Relaxed structures: I4/mmm In(101) on Fm-3m CaF2(111)

4 cells of In(101) on 3 of CaF2(111), with [1-1-1] along [1-21]; the film is strained by +0.5% and −0.1% in the plane and −0.1% along its normal. The learned potential PET-MAD placed the film on the substrate, for up to three pairs of terminations. DFT then relaxed up to 6 Å on each side of the interface, with the rest of the substrate held and the rest of the film rigid, and the same atoms of each slab alone.

The strained slab of I4/mmm In(101) alone (In20), relaxed in r2SCAN+rVV10:
20
Lattice="0 6.6465 0 -5.7561 -3.3233 0 0 0 24" pbc="T T F"
In -3.579 -0.362 6.658
In -0.704 1.306 6.662
In -3.588 2.96 6.665
In -0.709 4.624 6.659
In -5.512 -0.373 9.341
In -2.633 1.288 9.343
In -5.518 2.947 9.343
In -2.639 4.612 9.343
In -4.56 -2.025 11.987
In -1.682 -0.363 11.987
In -4.56 1.299 11.987
In -1.682 2.96 11.987
In -3.61 -0.353 14.611
In -0.732 1.309 14.611
In -3.61 2.971 14.611
In -0.732 4.632 14.611
In -5.537 -0.334 17.313
In -2.659 1.328 17.313
In -5.537 2.99 17.313
In -2.659 4.651 17.313
